Relaxed crystal structures

Hf4TaOs5 (P4/mmm), relaxed in r2SCAN:
{"group": "P4/mmm", "cell": {"a": 3.226, "c": 16.155}, "sites": [["Hf", "2g", 0, 0, 0.1992], ["Hf", "2g", 0, 0, 0.3996], ["Ta", "1a", 0, 0, 0], ["Os", "1d", 0.5, 0.5, 0.5], ["Os", "2h", 0.5, 0.5, 0.096], ["Os", "2h", 0.5, 0.5, 0.2981]]}

Hf5TaOs4 (P4/mmm), relaxed in r2SCAN:
{"group": "P4/mmm", "cell": {"a": 3.239, "c": 16.808}, "sites": [["Hf", "1a", 0, 0, 0], ["Hf", "2g", 0, 0, 0.1937], ["Hf", "2g", 0, 0, 0.3866], ["Ta", "1d", 0.5, 0.5, 0.5], ["Os", "2h", 0.5, 0.5, 0.0966], ["Os", "2h", 0.5, 0.5, 0.29]]}

Os5AlSi4 (P4/mmm), relaxed in r2SCAN:
{"group": "P4/mmm", "cell": {"a": 2.942, "c": 14.774}, "sites": [["Os", "1a", 0, 0, 0], ["Os", "2g", 0, 0, 0.1972], ["Os", "2g", 0, 0, 0.3932], ["Al", "1d", 0.5, 0.5, 0.5], ["Si", "2h", 0.5, 0.5, 0.1001], ["Si", "2h", 0.5, 0.5, 0.302]]}

Ti3Os (Fm-3m), relaxed in r2SCAN:
{"group": "Fm-3m", "cell": {"a": 6.312}, "sites": [["Os", "4a", 0, 0, 0], ["Ti", "4b", 0.5, 0.5, 0.5], ["Ti", "8c", 0.25, 0.25, 0.25]]}

Ti3Os (Immm), relaxed in r2SCAN:
{"group": "Immm", "cell": {"a": 3.11, "b": 4.47, "c": 9.069}, "sites": [["Ti", "2a", 0, 0, 0], ["Ti", "4j", 0.5, 0, 0.2706], ["Os", "2c", 0.5, 0.5, 0]]}
